Relaxed point defects in Li7O2Br2Cl (I4/mmm)

Each is one defect in a periodic cell, named by the atoms that it adds and removes. Nearby atoms may have rearranged, and its site needn't be the most stable one. Unless it was free, the lattice is the bulk crystal's, which may come from another functional.

One Li vacancy (Br18Cl9Li62O18, net moment 1 μB), relaxed in r2SCAN:
107
Lattice="11.6504 0 0 0 11.6504 0 -17.4756 -17.4756 10.7632" pbc="T T T"
Li 3.806 0 0.007
Li 7.844 0 0.007
Cl 1.888 1.888 0.015
Cl 9.763 1.888 0.015
Li 0 3.806 0.007
Li 3.889 3.889 0.002
Li 7.761 3.889 0.002
Cl 5.825 5.825 0.002
Li 0 7.844 0.007
Li 3.889 7.761 0.002
Li 7.761 7.761 0.002
Cl 1.888 9.763 0.015
Cl 9.763 9.763 0.015
Li 3.883 -1.942 1.933
Li 7.768 -1.942 1.933
O 0 0 1.871
O 3.896 0 1.923
Li 5.825 0 1.868
O 7.755 0 1.923
Li 3.883 1.942 1.933
Li 7.768 1.942 1.933
Li -1.942 3.883 1.933
O 0 3.896 1.923
Li 1.942 3.883 1.933
O 3.884 3.884 1.904
Li 5.825 3.884 1.921
O 7.766 3.884 1.904
Li 0 5.825 1.868
Li 3.884 5.825 1.921
Li 7.766 5.825 1.921
Li -1.942 7.768 1.933
O 0 7.755 1.923
Li 1.942 7.768 1.933
O 3.884 7.766 1.904
Li 5.825 7.766 1.921
O 7.766 7.766 1.904
Li 0 -1.993 2.087
Li -1.993 0 2.087
Li 1.993 0 2.087
Li 0 1.993 2.087
Li -3.863 -3.863 3.802
Li 0 -3.931 3.828
Li 3.863 -3.863 3.802
Li -3.931 0 3.828
Li 3.931 0 3.828
Li -3.863 3.863 3.802
Li 0 3.931 3.828
Li 3.863 3.863 3.802
Br -5.825 -5.825 4.018
Br -1.949 -5.825 4.03
Br 1.949 -5.825 4.03
Br -5.825 -1.949 4.03
Br -1.943 -1.943 3.972
Br 1.943 -1.943 3.972
Br -5.825 1.949 4.03
Br -1.943 1.943 3.972
Br 1.943 1.943 3.972
Br -7.777 -7.777 6.73
Br -3.874 -7.777 6.73
Br 0 -7.774 6.735
Br -7.777 -3.874 6.73
Br -3.874 -3.874 6.73
Br 0 -3.877 6.735
Br -7.774 0 6.735
Br -3.877 0 6.735
Br 0 0 6.831
Li -5.825 -5.825 6.866
Li -9.727 -9.727 6.957
Li -5.825 -9.749 6.953
Li -1.923 -9.727 6.957
Li -9.749 -5.825 6.953
Li -1.902 -5.825 6.953
Li -9.727 -1.923 6.957
Li -5.825 -1.902 6.953
Li -1.923 -1.923 6.957
Li -11.65 -13.576 8.846
Li -7.766 -13.585 8.842
O -5.825 -13.593 8.85
Li -3.885 -13.585 8.842
Li -13.576 -11.65 8.846
Li -9.725 -11.65 8.846
Li -11.65 -9.725 8.846
Li -7.766 -9.716 8.842
O -5.825 -9.707 8.85
Li -3.885 -9.716 8.842
Li -13.585 -7.766 8.842
Li -9.716 -7.766 8.842
Li -5.825 -7.776 8.76
O -13.593 -5.825 8.85
O -9.707 -5.825 8.85
Li -7.776 -5.825 8.76
O -5.825 -5.825 8.762
Li -3.875 -5.825 8.76
Li -13.585 -3.885 8.842
Li -9.716 -3.885 8.842
Li -5.825 -3.875 8.76
O -13.602 -13.602 8.862
O -9.699 -13.602 8.862
Li -5.825 -11.65 8.911
O -13.602 -9.699 8.862
O -9.699 -9.699 8.862
Li -11.65 -5.825 8.911
Li -5.825 -5.825 10.598
Cl -11.65 -15.534 10.76
Cl -15.534 -11.65 10.76
Cl -7.767 -11.65 10.76
Cl -11.65 -7.767 10.76
